Relaxed surfaces of SrNiTeO6 (P312)

Miller indices refer to the conventional cell with roughly a = 5.1 Å, c = 5.5 Å. A slab's termination, or an adsorbate's site, needn't be the most stable one. Unless it was free, the lattice is the bulk crystal's, which may come from another functional.

A (0001) slab (4 Ni, 24 O, 4 Sr and 4 Te atoms), relaxed in r2SCAN:
36
Lattice="5.012 0 0 0 8.681 0 0 0 26.3152" pbc="T T F"
Sr 4.991 8.68 8.147
O 3.457 6.063 9.284
O 1.004 7.028 9.324
O 3.017 8.679 9.298
O 0.91 1.667 9.387
O 3.498 2.689 9.351
O 0.634 4.259 9.37
Ni 4.995 2.903 10.435
Te 0 5.74 10.376
Ni 2.518 7.223 10.395
Te 2.502 1.493 10.467
O 4.063 7.07 11.436
O 4.1 1.632 11.51
O 1.517 2.738 11.529
O 4.363 4.299 11.485
O 1.6 5.987 11.455
O 1.885 8.657 11.474
Sr 0.012 0.001 13.154
Sr 2.494 4.342 13.161
O 0.621 4.316 14.841
O 3.418 5.972 14.806
O 0.989 7.078 14.786
O 3.155 8.639 14.83
O 0.906 1.647 14.86
O 3.455 2.729 14.879
Te 0.004 5.834 15.848
Te 2.506 1.4 15.939
Ni 5 2.882 15.921
Ni 2.523 7.243 15.881
O 1.596 6.008 16.929
O 1.872 8.6 16.945
O 4.061 1.722 17.031
O 1.502 2.687 16.991
O 4.5 4.338 17.017
O 4.02 7.029 16.964
Sr 2.527 4.34 18.168

A (0001) slab with H added as an adsorbate (1 H, 4 Ni, 24 O, 4 Sr and 4 Te atoms, net moment 1 μB), relaxed in r2SCAN with the first 25 atoms held:
37
Lattice="5.012 0 0 0 8.681 0 0 0 26.3152" pbc="T T F"
Sr 4.991 8.68 6.897
O 3.457 6.063 8.034
O 3.017 8.679 8.048
O 0.91 1.667 8.137
O 3.498 2.689 8.101
O 0.634 4.259 8.12
O 1.004 7.028 8.074
Te 0 5.74 9.126
Ni 2.518 7.223 9.145
Te 2.502 1.493 9.217
Ni 4.995 2.903 9.185
O 4.363 4.299 10.235
O 1.6 5.987 10.205
O 4.063 7.07 10.186
O 1.885 8.657 10.224
O 4.1 1.632 10.26
O 1.517 2.738 10.279
Sr 0.012 0.001 11.904
Sr 2.494 4.342 11.911
O 0.989 7.078 13.536
O 0.906 1.647 13.61
O 3.455 2.729 13.629
O 0.621 4.316 13.591
O 3.418 5.972 13.556
O 3.155 8.639 13.58
Te 2.514 1.414 14.638
Te 0.006 5.812 14.589
Ni 2.509 7.246 14.619
Ni 0.087 2.887 14.707
O 1.83 8.614 15.649
O 1.589 6.033 15.676
O 4.026 7.043 15.704
H 4.602 0.613 15.832
O 4.143 1.478 15.839
O 1.688 2.627 15.847
O 4.554 4.314 15.814
Sr 2.546 4.421 16.931

A (0001) slab (4 Ni, 24 O, 4 Sr and 4 Te atoms), relaxed in HSE06+D4 with the first 25 atoms held:
36
Lattice="5.012 0 0 0 8.681 0 0 0 26.3152" pbc="T T F"
Sr 4.991 8.68 6.897
O 3.457 6.063 8.034
O 3.017 8.679 8.048
O 0.91 1.667 8.137
O 3.498 2.689 8.101
O 0.634 4.259 8.12
O 1.004 7.028 8.074
Te 0 5.74 9.126
Ni 2.518 7.223 9.145
Te 2.502 1.493 9.217
Ni 4.995 2.903 9.185
O 4.363 4.299 10.235
O 1.6 5.987 10.205
O 4.063 7.07 10.186
O 1.885 8.657 10.224
O 4.1 1.632 10.26
O 1.517 2.738 10.279
Sr 0.012 0.001 11.904
Sr 2.494 4.342 11.911
O 0.989 7.078 13.536
O 0.906 1.647 13.61
O 3.455 2.729 13.629
O 0.621 4.316 13.591
O 3.418 5.972 13.556
O 3.155 8.639 13.58
Te 0.004 5.834 14.578
Ni 2.523 7.244 14.615
Te 2.507 1.399 14.67
Ni 4.999 2.88 14.652
O 1.589 6.015 15.65
O 4.061 1.728 15.745
O 1.498 2.682 15.71
O 4.5 4.335 15.731
O 4.014 7.02 15.683
O 1.887 8.6 15.668
Sr 2.526 4.344 16.862

A (0001) slab with H added as an adsorbate (1 H, 4 Ni, 24 O, 4 Sr and 4 Te atoms, net moment 1 μB), relaxed in HSE06+D4 with the first 25 atoms held:
37
Lattice="5.012 0 0 0 8.681 0 0 0 26.3152" pbc="T T F"
Sr 4.991 8.68 6.897
O 3.457 6.063 8.034
O 3.017 8.679 8.048
O 0.91 1.667 8.137
O 3.498 2.689 8.101
O 0.634 4.259 8.12
O 1.004 7.028 8.074
Te 0 5.74 9.126
Ni 2.518 7.223 9.145
Te 2.502 1.493 9.217
Ni 4.995 2.903 9.185
O 4.363 4.299 10.235
O 1.6 5.987 10.205
O 4.063 7.07 10.186
O 1.885 8.657 10.224
O 4.1 1.632 10.26
O 1.517 2.738 10.279
Sr 0.012 0.001 11.904
Sr 2.494 4.342 11.911
O 0.989 7.078 13.536
O 0.906 1.647 13.61
O 3.455 2.729 13.629
O 0.621 4.316 13.591
O 3.418 5.972 13.556
O 3.155 8.639 13.58
Te 2.513 1.414 14.619
Te 0.006 5.812 14.569
Ni 2.509 7.246 14.602
Ni 0.09 2.885 14.691
O 1.585 6.038 15.647
O 1.839 8.609 15.616
O 4.02 7.035 15.67
H 4.57 0.606 15.827
O 4.123 1.472 15.815
O 1.681 2.62 15.817
O 4.555 4.315 15.78
Sr 2.544 4.416 16.874
